Relaxed surfaces of FeAsO4 (P21/c)

Miller indices refer to the conventional cell with roughly a = 5.0 Å, b = 8.1 Å, c = 8.0 Å, beta = 113.1°. A slab's termination, or an adsorbate's site, needn't be the most stable one. Unless it was free, the lattice is the bulk crystal's, which may come from another functional.

A (011) slab (8 As, 8 Fe and 32 O atoms), relaxed in r2SCAN+U:
48
Lattice="5.04 0 0 1.8875 10.9571 0 0 0 23.9348" pbc="T T F"
O 1.192 0.023 7.013
O 3.761 1.237 6.989
O 1.099 2.8 6.988
O 5.525 8.534 7.204
As 0.257 1.363 7.479
O 1.621 6.081 7.722
Fe 4.15 9.725 7.804
Fe 1.047 4.325 7.992
As 1.436 7.675 8.296
O 4.267 4.283 8.492
O 2.949 8.386 8.507
O 0.383 1.467 9.231
O 5.101 10.473 9.241
O 1.935 3.803 9.761
O 5.759 7.621 9.831
As 3.511 4.468 9.971
O 3.308 6.082 10.295
Fe 0.982 2.271 10.735
As 5.075 10.684 10.885
O 4.385 3.59 11.14
Fe 4.402 7.417 11.103
O 2.513 1.226 11.271
O 4.187 9.363 11.54
O 6.633 10.654 11.526
O 5.332 6.344 12.4
O 2.739 7.636 12.386
O 2.525 4.815 12.655
O 0.653 2.451 12.786
Fe 2.523 9.581 12.823
As 1.85 6.313 13.041
Fe 4.056 3.77 13.191
O 3.617 10.916 13.631
As 1.527 1.573 13.955
O 6.206 9.377 14.094
O 3.103 2.238 14.165
O 4.655 4.574 14.695
O 1.824 6.525 14.684
O 0.771 1.758 15.434
O 3.977 8.612 15.419
As 5.489 9.323 15.629
Fe 3.991 1.716 15.934
Fe 2.775 7.272 16.121
O 5.304 10.917 16.204
As 4.782 4.678 16.447
O 6.44 8.464 16.722
O 3.939 3.241 16.938
O 1.277 4.804 16.937
O 3.846 6.018 16.913

A (010) slab (8 As, 8 Fe and 32 O atoms), relaxed in r2SCAN+U:
48
Lattice="5.04 0 0 1.8875 7.3427 0 0 0 29.7584" pbc="T T F"
O 4.789 3.6 7.344
O 0.535 0.354 7.519
Fe 4.493 1.831 7.972
O 4.504 6.256 8.048
As 5.052 4.74 8.559
O 2.829 1.467 8.667
As 1.601 0.324 8.856
O 1.638 4.787 8.962
O 0.483 1.77 9.596
O 4.189 4.145 9.929
O 3.264 6.804 10.287
Fe 2.536 5.096 10.614
Fe 4.488 2.421 11.09
O 3.516 0.831 11.471
O 6.073 5.52 11.712
O 2.897 3.502 11.836
As 5.385 6.841 12.475
O 5.5 2.631 12.67
O 3.832 6.374 12.932
As 1.972 3.106 13.227
O 6.298 7.16 13.894
O 2.632 1.812 14.056
O 1.939 4.439 14.245
Fe 2.874 6.051 14.539
Fe 4.06 1.287 15.227
O 4.995 2.899 15.521
O 4.302 5.525 15.71
O 0.636 0.178 15.872
As 4.962 4.232 16.538
O 3.102 0.963 16.833
O 1.433 4.706 17.095
As 1.549 0.496 17.291
O 4.037 3.836 17.93
O 0.861 1.817 18.053
O 3.418 6.507 18.295
Fe 2.446 4.916 18.675
Fe 4.398 2.242 19.151
O 3.67 0.534 19.479
O 2.745 3.193 19.837
O 6.452 5.567 20.169
O 5.296 2.551 20.804
As 5.333 7.014 20.91
O 4.106 5.871 21.099
As 1.883 2.598 21.207
O 2.431 1.082 21.717
Fe 2.441 5.507 21.794
O 6.399 6.984 22.246
O 2.145 3.738 22.421

A (10-2) slab (12 As, 12 Fe and 48 O atoms), relaxed in r2SCAN+U with the first 36 atoms held:
72
Lattice="8.1329 0 0 0 10.0948 0 0 0 25.5841" pbc="T T F"
Fe 3.743 0.246 10.736
O 6.209 2.232 10.69
Fe 0.324 5.293 10.736
O 5.99 7.28 10.69
O 4.701 4.576 10.778
O 7.498 9.623 10.778
O 3.432 2.061 11.14
O 0.635 7.108 11.14
Fe 7.809 1.343 11.182
O 1.924 4.404 11.228
Fe 4.39 6.39 11.182
O 2.143 9.451 11.228
As 2.422 3.033 12.058
O 7.288 4.704 12.139
As 1.644 8.08 12.058
O 4.911 9.751 12.139
O 1.022 2.129 12.479
O 3.045 7.176 12.479
O 7.111 1.049 13.105
O 5.088 6.096 13.105
O 3.222 3.521 13.445
O 0.844 8.569 13.445
As 5.711 0.145 13.526
As 6.489 5.192 13.526
O 4.701 1.117 14.444
Fe 0.324 1.835 14.402
O 5.99 3.821 14.356
O 7.498 6.164 14.444
Fe 3.743 6.882 14.402
O 6.209 8.868 14.356
Fe 4.39 2.932 14.848
O 0.635 3.649 14.806
Fe 7.809 7.979 14.848
O 3.432 8.697 14.806
O 1.924 0.945 14.894
O 2.143 5.993 14.894
O 0.26 0.639 7.428
O 2.192 2.667 7.446
O 3.806 5.687 7.427
O 1.874 7.714 7.447
Fe 3.26 4.009 8.18
Fe 0.806 9.057 8.182
As 1.37 1.528 8.356
As 2.696 6.576 8.356
O 4.914 3.226 8.541
O 7.285 8.273 8.541
O 2.316 0.184 8.846
O 1.75 5.231 8.846
O 7.183 4.592 9.466
O 5.017 9.64 9.466
O 0.698 2.183 9.747
O 3.369 7.23 9.747
As 5.84 3.672 9.892
As 6.359 8.719 9.892
As 1.774 4.553 15.692
As 2.292 9.601 15.692
O 7.435 0.995 15.837
O 4.764 6.042 15.837
O 3.116 3.633 16.118
O 0.95 8.68 16.118
O 5.817 2.994 16.738
O 6.383 8.041 16.738
O 0.848 4.999 17.044
O 3.218 10.047 17.043
As 6.762 1.649 17.228
As 5.437 6.696 17.228
Fe 7.326 4.216 17.404
Fe 4.873 9.263 17.402
O 5.941 0.51 18.137
O 6.258 5.558 18.138
O 7.873 2.538 18.157
O 4.326 7.585 18.156

A (11-2) slab (16 As, 16 Fe and 64 O atoms), relaxed in r2SCAN+U:
96
Lattice="9.5679 0 0 3.6491 9.4122 0 0 0 28.0043" pbc="T T F"
O 8.285 3.562 7.112
O 6.378 0.777 7.867
O 11.677 7.865 7.901
O 4.733 9.154 8.103
O 3.376 1.42 8.199
O 5.566 3.738 8.498
As 8.57 4.221 8.548
Fe 5.134 1.946 8.691
O 4.836 6.451 8.666
O 10.159 4.75 8.85
As 10.703 8.945 8.756
O 7.625 5.655 8.896
As 2.147 0.645 9.028
Fe 3.651 7.862 9.014
O 3.124 4.363 9.283
As 4.693 4.911 9.345
O 9.508 8.065 9.537
Fe 7.824 7.299 9.6
O 8.271 0.046 9.888
O 8.21 3.156 9.889
O 1.224 1.668 9.984
O 6.618 8.837 9.97
Fe 11.195 4.927 10.373
O 5.473 1.42 10.473
Fe 8.964 1.712 10.708
O 2.644 6.69 10.672
O 5.306 5.087 10.911
O 9.571 5.368 11.457
O 7.534 7.133 11.508
O 4.437 8.335 11.562
O 2.369 3.837 11.797
Fe 6.303 8.664 12.018
As 5.831 1.55 12.101
O 2.88 1.1 12.185
As 3.21 7.317 12.155
O 7.525 1.779 12.288
As 8.383 5.939 12.447
O 9.904 2.077 12.482
As 2.009 2.463 12.653
Fe 5.307 4.712 12.733
O 5.028 2.842 12.798
O 5.448 0.121 12.893
O 7.211 4.839 12.952
O 11.594 8.151 12.976
O 3.896 6.11 13.158
O 9.004 6.744 13.782
O 6.456 8.004 13.763
Fe 8.473 2.468 13.934
Fe 9.994 8.321 14.073
O 2.442 2.786 14.243
O 9.462 4.045 14.223
O 5.003 4.679 14.847
O 6.872 2.638 15.028
O 9.369 1.256 15.113
O 11.255 5.949 15.053
O 3.871 7.947 15.207
Fe 3.592 6.077 15.273
As 6.89 8.327 15.352
O 8.563 8.712 15.523
As 10.083 4.85 15.559
O 10.942 9.01 15.717
O 2.369 0.277 15.82
As 5.689 3.471 15.85
As 12.636 9.239 15.905
Fe 2.596 2.125 15.988
O 6.529 6.952 16.208
O 4.462 2.454 16.442
O 10.932 3.656 16.498
O 8.895 5.422 16.547
O 3.592 5.702 17.094
O 6.254 4.098 17.333
Fe 9.503 9.077 17.298
O 12.994 9.369 17.533
Fe 7.271 5.861 17.632
O 2.281 1.952 18.036
O 7.675 9.121 18.021
O 6.546 1.331 18.118
O 10.256 7.633 18.116
Fe 10.643 3.49 18.406
O 8.959 2.724 18.469
As 4.205 5.878 18.661
O 5.774 6.426 18.722
As 3.102 0.732 18.978
Fe 5.248 2.927 18.994
O 10.841 5.134 19.109
O 8.307 6.039 19.155
As 7.764 1.844 19.25
O 4.062 4.337 19.339
Fe 3.765 8.843 19.315
As 9.896 6.568 19.457
O 3.332 7.051 19.508
O 5.523 9.369 19.806
O 4.165 1.635 19.904
O 8.439 0.6 20.138
O 6.79 2.924 20.106
O 10.181 7.227 20.893
